Relaxed structures from a DFT study of one N2 molecule in amorphous SiOCN with 11% H (modelled as Si40O40N18C10H14)

They can include metastable forms, forms that only their symmetry keeps from distorting, and reference structures, such as a clean host or a free molecule. Many lattices were held, and may come from another functional. Learned potentials proposed many of the starting structures, and made any amorphous part.

A cell of the film with one added N2 (10 C, 14 H, 20 N, 40 O and 40 Si atoms), relaxed in r2SCAN+rVV10:
124
Lattice="11.8071 -0.0246 -0.1788 -0.0242 11.4162 0.0065 -0.1796 0.0069 11.4107" pbc="T T T"
O 10.592 7.398 -0.146
O 5.911 7.736 -0.057
Si 10.059 10.147 -0.101
C 0.751 0.814 0.048
Si 5.229 6.223 -0.035
C 2.264 3.5 0.05
Si 7.723 4.783 0.345
Si 9.032 7.573 0.292
C 3.341 6.596 0.353
Si 10.794 3.949 0.467
H 3.847 10.61 0.54
N 1.555 9.366 0.641
C 4.293 9.623 0.639
O 4.036 1.305 0.767
Si 1.294 2.351 1.104
N 6.124 5.113 1.056
Si 2.97 8.433 1.126
Si 2.659 5.128 1.326
H 5.152 9.68 1.319
C 9.204 4.34 1.38
N 10.862 10.036 1.416
Si 0.703 10.688 1.371
O 11.77 3.097 1.504
H 9.062 3.393 1.919
N 9.197 7.711 1.984
H 9.315 5.131 2.134
Si 3.882 1.675 2.333
O 2.325 2.233 2.398
Si 5.416 4.27 2.419
O 3.879 4.788 2.382
H 0.339 5.423 2.375
H 8.349 7.833 2.534
Si 10.476 8.752 2.504
O 5.159 2.643 2.563
C 1.381 5.55 2.663
O 2.721 8.107 2.699
O 1.287 11.116 2.837
O 0.037 7.961 2.912
Si 1.45 7.284 3.305
O 3.817 0.455 3.393
H 1.583 4.817 3.455
N 6.114 8.03 3.549
H 8.408 1.786 3.616
N 6.397 4.456 3.786
O 9.908 9.277 3.937
H 9.301 3.247 4.034
H 6.734 5.399 3.979
Si 2.357 0.071 4.074
N 5.345 8.521 4.185
C 8.623 2.484 4.44
H 1.68 2.33 4.58
O 10.38 0.282 4.895
O 1.587 7.57 4.909
O 2.56 10.1 4.902
Si 7.071 3.38 4.971
C 1.702 1.421 5.196
Si 10.446 10.11 5.203
H 0.644 1.165 5.335
Si 1.607 9.027 5.638
Si 9.564 1.479 5.673
O 6.034 2.335 5.686
H 8.869 7.598 5.734
O 0.134 9.678 5.709
O 7.537 4.437 6.082
H 0.752 6.349 6.162
N 8.104 7.119 6.199
O 9.495 9.769 6.471
O 10.692 2.268 6.556
O 9.979 5.079 6.621
O 8.504 0.736 6.669
Si 8.432 5.531 6.802
Si 2.346 1.956 6.879
N 0.774 5.697 6.938
N 6.826 9.786 6.943
O 3.907 1.582 7.019
O 2.395 3.58 7.06
O 5.607 7.36 7.133
O 2.083 8.723 7.129
Si 5.458 1.981 7.165
Si 7.06 8.081 7.17
Si 8.326 10.637 7.209
O 3.592 5.914 7.252
Si 2.229 5.102 7.579
Si 11.228 5.185 7.652
O 4.069 10.312 7.759
O 6.078 0.665 7.883
Si 11.521 2.155 7.957
Si 5.647 10.527 8.05
N 1.226 1.344 8.104
O 5.824 3.222 8.139
Si 4.612 6.714 8.251
O 8.004 5.393 8.356
Si 2.884 9.365 8.366
N -0.02 3.778 8.723
O 10.694 6.263 8.773
N 7.592 7.932 8.82
O 8.489 10.527 8.822
O 10.673 1.192 8.955
N 2.112 5.325 9.304
C 3.706 8.008 9.286
Si 7.325 6.383 9.45
N 1.779 10.235 9.396
Si 1.645 0.527 9.628
Si 5.853 3.919 9.592
C 5.535 5.737 9.573
Si 7.632 9.412 9.673
N 5.968 9.932 9.656
O 3.095 1.248 9.83
Si 1.009 4.277 10.119
Si 2.448 6.847 10.072
N 0.894 7.598 10.097
Si 11.323 6.587 10.234
O 11.06 9.817 10.187
Si 0.781 9.261 10.441
O 4.741 3.175 10.495
O 7.23 3.759 10.503
Si 4.877 8.912 10.536
Si 10.648 1.273 10.578
O 10.176 2.795 10.836
Si 3.477 2.342 10.957
N 8.013 6.278 11.014
O 9.488 0.293 11.122
N 8.485 9.171 11.122
N -0.162 5.099 11.165

A cell of the film with one added N2 (10 C, 14 H, 20 N, 40 O and 40 Si atoms), relaxed in r2SCAN+rVV10:
124
Lattice="11.8071 -0.0246 -0.1788 -0.0242 11.4162 0.0065 -0.1796 0.0069 11.4107" pbc="T T T"
O 10.6 7.348 -0.11
O 5.922 7.69 -0.071
Si 10.059 10.094 -0.109
C 0.746 0.769 0.04
C 2.269 3.453 0.043
Si 5.233 6.18 -0.046
Si 7.723 4.731 0.321
C 3.358 6.556 0.343
Si 9.029 7.522 0.29
Si 10.791 3.899 0.459
H 3.867 10.57 0.536
N 1.564 9.329 0.632
C 4.308 9.58 0.632
O 4.032 1.254 0.756
N 6.132 5.066 1.043
Si 1.296 2.306 1.097
Si 2.983 8.398 1.119
Si 2.686 5.084 1.3
H 5.163 9.627 1.317
C 9.196 4.291 1.358
N 10.863 9.986 1.408
Si 0.704 10.643 1.364
O 11.77 3.051 1.496
H 9.047 3.346 1.897
N 9.189 7.668 1.983
H 9.291 5.089 2.105
Si 3.884 1.626 2.322
H 0.385 5.415 2.284
O 2.328 2.188 2.39
Si 5.428 4.212 2.403
O 3.892 4.726 2.364
O 5.171 2.584 2.545
H 8.35 7.81 2.54
Si 10.483 8.7 2.496
C 1.414 5.526 2.609
O 2.738 8.082 2.694
O 1.286 11.069 2.832
O 0.048 7.915 2.9
Si 1.469 7.246 3.285
O 3.815 0.408 3.385
H 1.589 4.782 3.394
H 8.188 1.469 3.747
H 9.17 2.917 3.783
N 6.403 4.394 3.773
O 9.917 9.226 3.93
H 6.73 5.335 3.988
Si 2.357 0.019 4.069
N 10.678 5.062 4.112
N 11.243 4.117 4.265
C 8.526 2.289 4.401
H 1.699 2.278 4.566
O 10.4 0.222 4.914
Si 7.054 3.294 4.949
O 1.597 7.51 4.894
O 2.565 10.044 4.89
C 1.702 1.371 5.185
Si 10.455 10.047 5.204
H 0.639 1.132 5.309
Si 1.617 8.967 5.627
Si 9.549 1.409 5.668
O 5.991 2.289 5.679
H 8.826 7.51 5.677
O 0.141 9.61 5.705
O 7.588 4.335 6.043
H 0.722 6.33 6.191
N 8.073 7.046 6.178
O 9.498 9.698 6.465
O 10.654 2.231 6.555
O 8.502 0.668 6.676
O 9.961 5.035 6.687
Si 8.409 5.465 6.795
Si 2.324 1.919 6.871
N 6.823 9.733 6.931
O 3.882 1.548 7.041
O 2.355 3.547 7.031
N 0.751 5.686 6.974
O 5.586 7.319 7.124
O 2.092 8.666 7.118
Si 5.437 1.936 7.165
O 3.579 5.866 7.249
Si 7.045 8.026 7.151
Si 8.33 10.567 7.202
Si 2.211 5.063 7.578
Si 11.213 5.16 7.695
O 4.068 10.264 7.749
O 6.065 0.619 7.873
Si 11.497 2.118 7.951
Si 5.647 10.479 8.038
N 1.205 1.31 8.097
O 5.816 3.182 8.125
Si 4.6 6.669 8.245
O 7.947 5.331 8.336
Si 2.883 9.319 8.356
N -0.03 3.737 8.732
O 10.669 6.231 8.812
N 7.587 7.878 8.8
O 8.494 10.465 8.814
O 10.659 1.147 8.95
N 2.112 5.277 9.305
C 3.702 7.966 9.282
Si 7.311 6.337 9.438
N 1.771 10.191 9.379
Si 1.632 0.484 9.614
Si 5.846 3.874 9.579
C 5.522 5.691 9.568
N 5.972 9.883 9.643
Si 7.633 9.355 9.661
O 3.084 1.2 9.817
Si 1.01 4.23 10.121
Si 2.452 6.801 10.07
N 0.896 7.55 10.106
O 11.061 9.763 10.181
Si 11.326 6.546 10.261
Si 0.784 9.216 10.434
O 4.74 3.121 10.482
O 7.225 3.708 10.483
Si 4.881 8.867 10.527
Si 10.641 1.224 10.572
O 10.169 2.745 10.832
Si 3.474 2.29 10.945
N 8.017 6.229 10.996
O 9.485 0.239 11.115
N 8.487 9.115 11.109
N -0.159 5.049 11.17

A cell of the film with one added N2 (10 C, 14 H, 20 N, 40 O and 40 Si atoms), relaxed in r2SCAN+rVV10:
124
Lattice="11.8071 -0.0246 -0.1788 -0.0242 11.4162 0.0065 -0.1796 0.0069 11.4107" pbc="T T T"
O 10.644 7.407 -0.107
Si 10.118 10.157 -0.08
Si 5.279 6.237 -0.008
O 5.964 7.749 -0.03
C 0.807 0.827 0.078
C 2.318 3.512 0.08
Si 9.082 7.589 0.32
Si 7.775 4.797 0.373
C 3.392 6.609 0.382
Si 10.845 3.96 0.496
H 3.911 10.622 0.595
N 1.607 9.379 0.671
C 4.347 9.629 0.678
O 4.104 1.327 0.802
Si 1.347 2.364 1.133
N 6.176 5.128 1.085
Si 3.021 8.443 1.159
C 9.256 4.356 1.408
Si 2.709 5.141 1.355
H 5.199 9.66 1.368
N 10.915 10.053 1.441
Si 0.759 10.701 1.4
N 7.404 0.733 1.607
O 0.014 3.132 1.712
H 9.112 3.413 1.953
N 9.237 7.739 2.013
N 7.255 11.102 1.967
H 9.37 5.152 2.158
Si 3.935 1.695 2.367
O 2.376 2.244 2.428
O 3.93 4.804 2.409
H 0.391 5.42 2.421
Si 5.467 4.289 2.452
H 8.387 7.911 2.548
Si 10.529 8.768 2.529
O 5.205 2.665 2.612
C 1.434 5.559 2.699
O 2.77 8.117 2.732
O 0.082 7.962 2.923
O 1.342 11.125 2.868
Si 1.496 7.296 3.333
O 3.871 0.47 3.422
H 1.651 4.83 3.491
H 8.503 1.864 3.636
N 6.447 4.482 3.818
H 6.767 5.428 4.023
O 9.973 9.294 3.965
Si 2.414 0.079 4.104
H 9.37 3.319 4.114
C 8.692 2.537 4.484
H 1.733 2.336 4.609
O 10.419 0.308 4.909
O 1.616 7.591 4.938
O 2.626 10.106 4.927
Si 7.123 3.409 5.005
C 1.757 1.428 5.226
Si 10.5 10.139 5.226
H 0.7 1.172 5.367
Si 9.618 1.505 5.703
O 6.094 2.352 5.713
Si 1.657 9.049 5.666
O 0.194 9.725 5.735
H 8.931 7.625 5.779
O 7.571 4.469 6.12
H 0.798 6.365 6.194
N 8.157 7.141 6.226
O 9.551 9.794 6.495
O 10.756 2.279 6.586
O 8.557 0.759 6.696
O 10.027 5.094 6.653
Si 8.482 5.554 6.834
Si 2.402 1.972 6.908
O 3.964 1.603 7.047
N 0.822 5.715 6.971
N 6.877 9.807 6.97
O 2.442 3.597 7.082
Si 5.516 2 7.192
O 5.654 7.379 7.156
Si 7.106 8.101 7.191
O 2.13 8.742 7.157
Si 8.378 10.658 7.233
O 3.641 5.93 7.282
Si 2.278 5.117 7.608
Si 11.276 5.2 7.685
O 4.121 10.329 7.789
O 6.132 0.684 7.914
Si 11.581 2.169 7.987
N 1.287 1.362 8.138
Si 5.699 10.547 8.08
O 5.881 3.241 8.165
Si 4.664 6.731 8.277
O 8.061 5.414 8.389
Si 2.936 9.38 8.394
N 0.034 3.793 8.755
O 10.743 6.276 8.808
N 7.636 7.95 8.844
O 8.54 10.546 8.846
O 10.733 1.204 8.983
N 2.166 5.338 9.333
C 3.758 8.024 9.315
N 1.834 10.249 9.427
Si 7.375 6.403 9.478
Si 5.907 3.937 9.618
C 5.586 5.754 9.599
Si 1.702 0.541 9.66
Si 7.684 9.43 9.696
N 6.02 9.953 9.689
O 3.154 1.255 9.867
Si 1.063 4.291 10.15
Si 2.501 6.86 10.101
N 0.946 7.61 10.128
O 11.116 9.825 10.21
Si 11.375 6.6 10.269
O 4.792 3.194 10.518
O 7.282 3.776 10.53
Si 0.837 9.272 10.47
Si 10.705 1.287 10.604
Si 4.929 8.929 10.568
O 10.228 2.807 10.865
Si 3.534 2.357 10.989
N 8.062 6.295 11.043
O 9.547 0.302 11.141
N 8.542 9.185 11.141
N -0.108 5.111 11.197

A cell of the film with one added N2 (10 C, 14 H, 20 N, 40 O and 40 Si atoms), relaxed in r2SCAN+rVV10:
124
Lattice="11.2097 -0.1051 0.1623 -0.1026 11.5566 -0.0833 0.1609 -0.0828 11.475" pbc="T T T"
Si 4.419 4.354 0.15
H 6.252 1.813 0.177
Si 5.143 7.063 0.181
C 6.144 0.731 0.36
O 10.267 9.054 0.449
Si 0.535 9.829 0.442
O 11.201 1.154 0.506
Si 3.444 9.268 0.484
Si 8.219 7.205 0.599
N 1.831 8.715 0.616
C 6.685 6.162 0.737
Si 7.914 0.324 0.945
Si 4.337 0.575 0.952
H 0.285 3.729 1.036
O 4.489 8.195 1.128
O 8.8 1.673 1.306
O 3.824 10.622 1.322
H 1.67 8.143 1.448
Si 10.388 1.677 1.781
N 0.028 3.247 1.895
N 4.841 4.247 1.893
O 0.502 10.411 1.993
O 8.855 7.196 2.059
O 4.062 1.688 2.17
O 7.775 10.931 2.194
Si 6.144 5.349 2.288
N 7.617 4.636 2.841
Si 4.488 3.018 3.103
Si 8.747 5.946 3.078
N 10.484 0.733 3.199
O 10.158 5.243 3.181
O 5.79 6.471 3.448
Si 11.179 4.037 3.476
Si 10.87 10.701 3.481
O 6.869 8.907 3.567
Si 7.895 10.162 3.613
O 5.942 2.789 3.837
O 8.395 2.07 3.942
O 1.143 5.061 3.937
H 0.774 7.965 3.893
N 9.54 9.622 3.875
Si 7.441 3.377 4.003
Si 6.677 7.506 4.366
N 3.571 9.719 4.421
Si 9.854 1.629 4.491
H 2.368 3.004 4.526
O 10.756 2.972 4.638
C 8.423 6.865 4.581
C 3.406 3.3 4.732
O 0.558 10.923 4.729
C 0.273 7.718 4.84
Si 9.677 8.22 4.935
N 3.822 10.7 4.88
O 7.413 11.038 4.924
H 3.808 2.439 5.3
Si 0.601 5.924 5.265
N 7.883 4.055 5.507
H 0.756 8.361 5.592
O 5.881 7.809 5.742
Si 8.7 5.555 5.787
N 9.791 0.63 5.873
O 4.105 5.976 6.012
Si 3.182 4.632 6.18
N 10.362 5.256 6.191
Si 8.198 0.201 6.305
O 1.739 5.433 6.316
Si 11.284 -0.104 6.379
O 9.167 8.664 6.436
O 7.4 1.584 6.648
O 0.82 1.298 6.834
Si 4.844 7.185 6.817
Si 7.771 3.147 6.953
O 7.94 6.127 7.069
O 0.049 10.438 7.319
O 8.247 10.815 7.533
O 3.335 3.851 7.643
O 4.117 8.439 7.554
H 3.27 11.335 7.593
Si 10.505 4.488 7.725
H 1.58 7.642 7.818
Si 8.622 9.249 7.84
N 9.193 3.39 7.908
N 6.565 3.884 7.934
O 0.56 3.656 7.975
O 5.504 6.361 8.026
Si 6.885 5.561 8.138
Si 0.613 2.058 8.276
O 7.183 8.728 8.443
N 3.151 10.872 8.486
C 1.638 8.316 8.679
Si 0.291 9.571 8.739
O 10.557 5.72 8.82
Si 3.275 9.189 8.754
O 4.77 2.115 9.004
Si 3.318 2.916 9.009
N 2.072 1.72 9.072
C 9.799 8.703 9.196
Si 6.162 2.886 9.269
O 7.512 1.934 9.434
N 10.42 1.542 9.46
Si 9.02 2.618 9.47
C 7.754 6.188 9.576
Si 9.543 6.732 9.57
H 1.494 7.699 9.579
Si 2.494 0.218 9.841
Si 7.037 7.863 9.803
O 5.512 7.715 10.232
C 0.769 10.76 10.209
O 3.722 9.384 10.344
N 6.003 3.905 10.645
Si 10.681 0.342 10.697
H 6.268 0.22 10.819
C 3.099 3.605 10.758
N 8.814 3.782 10.76
H 2.403 4.454 10.764
Si 7.421 4.883 10.868
Si 9.265 9.428 10.852
H 9.666 4.264 11.047
O 3.447 0.664 11.137
N 9.058 11.123 11.069
H 2.6 2.769 11.25
O 9.689 6.516 11.212
N 7.862 8.532 11.228
O 4.186 5.85 11.457

A cell of the film with one added N2 (10 C, 14 H, 20 N, 40 O and 40 Si atoms), relaxed in r2SCAN+rVV10:
124
Lattice="11.2097 -0.1051 0.1623 -0.1026 11.5566 -0.0833 0.1609 -0.0828 11.475" pbc="T T T"
Si 4.427 4.345 0.141
H 6.282 1.84 0.174
N 0.72 5.74 0.231
Si 5.134 7.055 0.176
C 6.155 0.76 0.349
O 10.286 9.048 0.433
Si 0.537 9.865 0.437
O 11.195 1.146 0.517
Si 3.484 9.302 0.472
Si 8.205 7.208 0.605
N 1.866 8.807 0.648
C 6.678 6.161 0.736
Si 7.911 0.325 0.944
Si 4.356 0.594 0.941
H 0.329 3.664 1.072
O 4.488 8.191 1.12
N 1.021 6.244 1.176
O 8.797 1.672 1.31
O 3.908 10.632 1.319
H 1.734 8.345 1.549
Si 10.38 1.659 1.797
N 0.034 3.211 1.93
N 4.834 4.249 1.887
O 0.474 10.422 1.995
O 8.871 7.171 2.053
O 4.058 1.699 2.158
O 7.762 10.929 2.192
Si 6.135 5.348 2.286
N 7.602 4.63 2.84
Si 4.479 3.023 3.097
Si 8.739 5.931 3.082
N 10.455 0.718 3.213
O 10.133 5.201 3.216
O 5.778 6.469 3.445
Si 11.169 4.007 3.505
Si 10.852 10.693 3.491
O 6.862 8.9 3.558
Si 7.882 10.159 3.611
O 5.929 2.791 3.838
O 8.38 2.065 3.947
H 0.732 7.92 3.852
N 9.525 9.613 3.877
Si 7.429 3.374 4.005
O 1.132 5.035 3.959
Si 6.667 7.503 4.362
Si 9.834 1.615 4.504
H 2.361 2.993 4.525
C 8.411 6.859 4.578
O 10.743 2.95 4.669
C 3.397 3.299 4.727
O 0.548 10.914 4.734
C 0.26 7.706 4.822
Si 9.664 8.212 4.934
O 7.401 11.033 4.925
H 3.809 2.443 5.295
Si 0.593 5.918 5.272
N 7.877 4.052 5.507
H 0.766 8.367 5.543
O 5.87 7.809 5.736
Si 8.692 5.552 5.787
N 9.777 0.615 5.883
O 4.1 5.97 5.999
Si 3.175 4.63 6.175
N 10.353 5.255 6.197
Si 8.183 0.192 6.309
O 1.736 5.439 6.325
Si 11.274 -0.111 6.382
O 9.16 8.66 6.436
O 7.391 1.581 6.649
O 0.808 1.294 6.834
Si 4.834 7.18 6.809
Si 7.768 3.143 6.954
O 7.929 6.128 7.065
O 0.045 10.432 7.321
O 4.101 8.43 7.545
O 8.229 10.809 7.537
O 3.34 3.84 7.632
H 3.229 11.324 7.577
Si 10.501 4.488 7.728
H 1.57 7.625 7.85
Si 8.612 9.244 7.839
N 9.192 3.387 7.907
N 6.563 3.882 7.933
O 0.559 3.658 7.975
O 5.491 6.355 8.019
Si 6.874 5.56 8.134
Si 0.613 2.059 8.275
O 7.173 8.723 8.443
N 3.144 10.867 8.478
C 1.633 8.315 8.699
Si 3.273 9.186 8.749
Si 0.284 9.57 8.742
O 10.549 5.721 8.82
O 4.787 2.096 8.986
Si 3.335 2.897 8.993
N 2.077 1.715 9.06
C 9.789 8.702 9.194
Si 6.17 2.879 9.266
O 7.521 1.932 9.433
N 10.424 1.548 9.465
Si 9.025 2.622 9.471
C 7.744 6.187 9.57
Si 9.529 6.734 9.561
H 1.489 7.71 9.608
Si 2.492 0.215 9.835
Si 7.032 7.863 9.806
O 5.506 7.706 10.227
C 0.763 10.77 10.202
O 3.743 9.391 10.33
N 6.013 3.899 10.643
Si 10.678 0.346 10.699
C 3.129 3.576 10.738
H 2.433 4.417 10.714
H 6.28 0.253 10.806
N 8.821 3.785 10.762
Si 7.427 4.884 10.866
Si 9.266 9.424 10.853
H 9.677 4.262 11.048
O 3.444 0.647 11.136
N 9.059 11.12 11.073
H 2.619 2.749 11.234
O 9.66 6.526 11.201
N 7.855 8.537 11.233
O 4.18 5.839 11.445

A cell of the film with one added N2 (10 C, 14 H, 20 N, 40 O and 40 Si atoms), relaxed in r2SCAN+rVV10:
124
Lattice="11.2097 -0.1051 0.1623 -0.1026 11.5566 -0.0833 0.1609 -0.0828 11.475" pbc="T T T"
H 6.303 1.801 0.19
Si 4.445 4.307 0.159
Si 5.156 7.016 0.195
N 0.729 5.705 0.276
C 6.175 0.721 0.364
O 0.004 1.213 0.37
O 10.309 9.004 0.447
Si 3.508 9.264 0.488
Si 0.559 9.823 0.452
Si 8.231 7.164 0.622
N 1.891 8.767 0.663
C 6.7 6.121 0.754
Si 7.93 0.284 0.96
Si 4.375 0.556 0.957
H 0.351 3.623 1.093
O 4.513 8.155 1.137
N 0.98 6.236 1.221
O 8.816 1.63 1.327
O 3.928 10.594 1.336
H 1.759 8.307 1.565
Si 10.398 1.618 1.813
N 4.854 4.208 1.905
N 0.052 3.169 1.95
O 0.495 10.379 2.01
O 8.907 7.118 2.066
O 4.077 1.659 2.175
O 7.78 10.889 2.208
Si 6.154 5.308 2.302
N 7.62 4.588 2.855
Si 4.501 2.982 3.115
Si 8.758 5.886 3.101
N 10.474 0.674 3.228
O 10.143 5.144 3.261
Si 11.193 3.959 3.53
O 5.796 6.429 3.461
Si 10.872 10.649 3.505
O 6.881 8.859 3.57
Si 7.9 10.118 3.626
O 5.952 2.744 3.852
H 0.749 7.879 3.866
N 9.544 9.571 3.891
O 8.408 2.029 3.964
Si 7.45 3.332 4.021
O 1.154 4.994 3.974
Si 6.685 7.463 4.377
Si 9.859 1.57 4.522
H 2.386 2.948 4.547
C 8.427 6.819 4.594
O 10.778 2.897 4.694
C 3.421 3.259 4.746
O 0.568 10.869 4.749
C 0.277 7.665 4.836
Si 9.681 8.171 4.949
O 7.42 10.991 4.941
H 3.837 2.406 5.316
Si 0.611 5.877 5.286
N 7.894 4.012 5.523
H 0.783 8.325 5.557
Si 8.71 5.511 5.802
O 5.888 7.772 5.751
N 9.798 0.569 5.9
O 4.119 5.932 6.016
Si 3.194 4.592 6.192
N 10.372 5.214 6.211
Si 8.203 0.15 6.325
O 1.754 5.4 6.34
Si 11.193 11.4 6.315
O 9.178 8.62 6.451
O 7.412 1.54 6.664
Si 4.853 7.142 6.825
O 0.83 1.246 6.852
Si 7.786 3.103 6.969
O 7.949 6.088 7.081
O 0.067 10.384 7.335
O 4.121 8.393 7.561
O 8.247 10.768 7.554
H 3.242 11.283 7.592
O 3.357 3.803 7.65
Si 10.52 4.446 7.742
N 9.21 3.346 7.923
N 6.581 3.842 7.948
H 1.593 7.582 7.872
Si 8.631 9.203 7.855
O 0.577 3.613 7.984
O 5.511 6.316 8.034
Si 6.893 5.52 8.149
Si 0.632 2.017 8.289
O 7.193 8.682 8.462
N 3.163 10.829 8.494
C 1.655 8.273 8.719
O 10.57 5.678 8.834
Si 3.294 9.148 8.766
Si 0.305 9.527 8.759
O 4.803 2.059 9.004
Si 3.351 2.861 9.011
N 2.095 1.677 9.078
C 9.81 8.66 9.209
Si 6.187 2.841 9.283
O 7.538 1.893 9.449
N 10.442 1.506 9.479
Si 9.042 2.581 9.486
C 7.764 6.145 9.586
Si 9.55 6.691 9.574
H 1.513 7.671 9.63
Si 7.053 7.821 9.824
Si 2.511 0.176 9.851
O 5.527 7.664 10.245
C 0.783 10.73 10.218
O 3.768 9.354 10.345
Si 10.697 0.306 10.715
N 6.031 3.861 10.659
H 2.45 4.384 10.735
H 6.299 0.215 10.821
C 3.145 3.541 10.756
N 8.839 3.743 10.778
Si 7.446 4.843 10.882
Si 9.287 9.382 10.869
H 9.696 4.219 11.064
N 9.079 11.078 11.09
O 3.463 0.61 11.152
O 9.682 6.482 11.213
H 2.635 2.714 11.251
N 7.878 8.494 11.252
O 4.2 5.802 11.468

A cell of the film with one added N2 (10 C, 14 H, 20 N, 40 O and 40 Si atoms), relaxed in r2SCAN+rVV10:
124
Lattice="11.2097 -0.1051 0.1623 -0.1026 11.5566 -0.0833 0.1609 -0.0828 11.475" pbc="T T T"
H 6.221 1.887 0.128
Si 4.387 4.428 0.104
Si 5.112 7.136 0.135
C 6.113 0.806 0.313
O 10.236 9.127 0.401
Si 3.413 9.343 0.434
Si 0.503 9.903 0.394
O 11.171 1.228 0.457
Si 8.188 7.278 0.551
N 1.8 8.789 0.565
C 6.653 6.235 0.69
Si 7.883 0.399 0.898
Si 4.306 0.65 0.903
H 0.27 3.796 0.991
O 4.458 8.271 1.079
O 8.771 1.748 1.259
O 3.792 10.696 1.271
H 1.64 8.214 1.394
Si 10.359 1.751 1.734
N 0.002 3.319 1.848
N 4.81 4.319 1.846
O 0.471 10.484 1.945
O 8.825 7.268 2.011
O 4.029 1.761 2.123
O 7.744 11.006 2.148
Si 6.112 5.422 2.241
N 7.584 4.709 2.794
Si 8.715 6.018 3.03
Si 4.457 3.091 3.056
O 10.126 5.313 3.134
N 10.454 0.806 3.151
Si 11.149 4.109 3.429
O 5.758 6.546 3.399
Si 10.84 10.774 3.433
O 6.839 8.981 3.517
Si 7.864 10.236 3.565
O 5.912 2.86 3.789
H 0.739 8.036 3.842
N 9.509 9.696 3.828
O 8.365 2.144 3.894
O 1.112 5.135 3.89
Si 7.41 3.45 3.956
Si 6.645 7.58 4.317
Si 9.824 1.701 4.443
N 3.645 9.9 4.392
H 2.337 3.077 4.48
C 8.391 6.938 4.533
O 10.726 3.044 4.59
C 3.376 3.374 4.686
O 0.529 10.996 4.681
C 0.241 7.792 4.791
N 3.839 10.914 4.806
Si 9.644 8.294 4.887
O 7.382 11.111 4.878
Si 0.569 5.997 5.218
H 3.777 2.514 5.254
N 7.85 4.129 5.459
H 0.726 8.435 5.541
Si 8.667 5.629 5.738
O 5.849 7.885 5.693
N 9.76 0.702 5.824
O 4.074 6.05 5.963
Si 3.151 4.707 6.132
N 10.33 5.329 6.143
Si 11.254 -0.032 6.33
Si 8.168 0.274 6.257
O 1.708 5.508 6.269
O 9.134 8.738 6.387
O 7.369 1.658 6.6
O 0.788 1.37 6.787
Si 4.812 7.26 6.767
Si 7.738 3.22 6.906
O 7.908 6.201 7.02
O 0.018 10.511 7.271
O 4.086 8.515 7.504
O 8.216 10.889 7.486
H 3.236 11.412 7.545
O 3.302 3.926 7.596
Si 10.472 4.562 7.677
H 1.549 7.718 7.768
Si 8.59 9.322 7.792
N 9.161 3.463 7.861
O 0.527 3.73 7.926
N 6.531 3.958 7.886
O 5.473 6.437 7.977
Si 6.852 5.635 8.089
Si 0.58 2.132 8.228
O 7.15 8.803 8.396
N 3.119 10.948 8.438
C 1.607 8.391 8.63
Si 3.244 9.264 8.704
Si 0.26 9.645 8.691
O 10.524 5.793 8.771
N 2.039 1.795 9.025
O 4.737 2.19 8.956
Si 3.285 2.991 8.962
C 9.767 8.777 9.149
Si 6.129 2.96 9.221
N 10.388 1.617 9.412
O 7.479 2.008 9.387
Si 8.987 2.692 9.422
C 7.722 6.261 9.528
Si 9.511 6.805 9.522
H 1.464 7.773 9.53
Si 2.462 0.293 9.794
Si 7.005 7.937 9.756
O 5.48 7.787 10.184
C 0.738 10.834 10.161
O 3.692 9.459 10.293
Si 10.65 0.416 10.649
N 5.971 3.979 10.597
C 3.066 3.679 10.712
N 8.781 3.855 10.714
H 2.37 4.528 10.719
H 6.238 0.293 10.772
Si 7.389 4.957 10.82
Si 9.233 9.501 10.804
H 9.633 4.335 11.002
N 9.026 11.197 11.023
O 3.416 0.74 11.089
H 2.568 2.842 11.202
O 9.658 6.589 11.163
N 7.83 8.605 11.181
O 4.154 5.924 11.412
